Relaxed structures: In0.9375Ga0.0625As/In0.6875Al0.3125As0.125P0.875 on AlAs0.375Sb0.625(001)

Each layer is strained to the substrate's lattice, and an alloy is one quasirandom cell.

Bulk In0.6875Al0.3125As0.125P0.875, strained in its (001) plane (5 Al, 2 As, 11 In and 14 P atoms), relaxed in r2SCAN+rVV10:
32
Lattice="8.4527 0 0 0 8.4527 0 0 0 11.079" pbc="T T T"
In 0.009 0.039 0.696
In 4.22 0.078 0.739
In 4.227 4.138 0.738
In 0.001 4.183 0.694
P 6.342 0.007 2.122
P 2.116 0.123 2.178
P 2.103 4.105 2.207
P 6.351 4.218 2.154
Al 2.12 2.09 3.54
In 2.131 6.364 3.535
In 6.327 2.096 3.567
In 6.319 6.357 3.556
P 0.109 2.002 4.846
P 4.113 2.107 4.929
P 4.226 6.349 5.041
P 8.45 6.451 4.958
Al 0.008 0.041 6.213
Al 4.217 0.034 6.226
In 0.037 4.189 6.188
Al 4.179 4.198 6.197
P 2.107 0.008 7.425
P 6.344 0.122 7.476
P 2.21 4.223 7.518
As 6.241 4.115 7.569
In 2.131 2.09 8.916
Al 6.33 2.053 8.938
In 2.09 6.365 8.891
In 6.366 6.404 8.913
P 8.359 2.104 10.248
P 4.329 2.092 10.273
P 0.017 6.342 10.373
As 4.212 6.347 10.403

A superlattice of the two layers (6 Al, 26 As, 1 Ga, 41 In and 22 P atoms), relaxed in r2SCAN:
96
Lattice="8.4527 0 0 0 8.4527 0 0 0 35.0799" pbc="T T T"
In 0.031 0.02 0.801
In 4.197 0.022 0.791
In 0.031 4.211 0.811
In 4.197 4.201 0.793
As 6.337 0.022 2.304
As 6.336 4.204 2.307
As 2.116 0.013 2.378
As 2.119 4.213 2.381
In 6.338 6.34 3.829
In 2.114 2.112 3.938
In 6.339 2.113 3.88
In 2.116 6.34 3.888
As 4.244 6.339 5.401
As 8.435 6.339 5.397
As 4.254 2.114 5.458
As 8.425 2.114 5.458
In 4.257 4.251 6.973
In 8.422 4.252 6.973
In 4.257 8.429 6.971
In 8.422 8.428 6.971
As 2.113 0 8.466
As 2.113 4.228 8.468
As 6.34 4.327 8.571
As 6.339 8.354 8.569
In 2.114 2.113 10.003
In 6.339 2.113 10.006
In 2.114 6.342 10
Ga 6.339 6.342 10.003
As 4.326 6.343 11.439
As 8.353 6.343 11.436
As 4.228 2.113 11.541
As 8.451 2.112 11.54
In 4.251 4.257 13.034
In 8.428 4.258 13.029
In 4.251 8.424 13.041
In 8.428 8.423 13.038
As 2.11 4.257 14.544
As 6.343 4.248 14.606
As 2.112 8.424 14.556
As 6.341 8.434 14.618
In 2.108 2.12 16.065
In 6.345 2.121 16.121
In 2.114 6.335 16.131
In 6.338 6.335 16.186
As 0.017 2.121 17.645
As 4.209 2.13 17.624
As 0.026 6.334 17.707
As 4.2 6.324 17.699
In 0.029 0.024 19.21
In 4.199 0.028 19.174
In 0.031 4.205 19.234
In 4.194 4.198 19.231
P 6.32 0.002 20.576
P 6.336 4.229 20.63
P 2.136 0.102 20.679
P 2.114 4.129 20.747
Al 2.132 2.084 22.026
In 6.313 2.094 22.026
In 6.313 6.364 22.035
In 2.134 6.372 22.061
P 0.101 1.998 23.304
P 4.117 2.105 23.412
P 8.437 6.454 23.445
P 4.237 6.351 23.538
Al 0.002 0.045 24.681
Al 4.22 0.036 24.703
In 0.03 4.183 24.657
Al 4.182 4.196 24.673
P 2.105 0.008 25.883
P 6.344 0.123 25.943
As 6.24 4.11 26.041
P 2.209 4.222 25.981
In 2.092 6.368 27.347
Al 6.328 2.045 27.397
In 2.133 2.086 27.371
In 6.362 6.406 27.371
P 4.329 2.075 28.728
P 8.358 2.097 28.689
P 0.017 6.347 28.82
As 4.211 6.358 28.865
In 0.009 0.041 30.22
In 4.23 4.131 30.245
In 8.452 4.177 30.193
In 4.22 0.08 30.299
P 6.354 4.21 31.648
P 6.361 0.01 31.669
P 2.094 0.128 31.724
P 2.1 4.091 31.686
In 2.11 6.329 33.011
Al 2.098 2.117 33.061
In 6.357 2.115 33.092
In 6.345 6.332 33.059
P 0.118 2.119 34.413
P 4.113 2.114 34.381
P 0.017 6.332 34.474
P 4.212 6.335 34.464
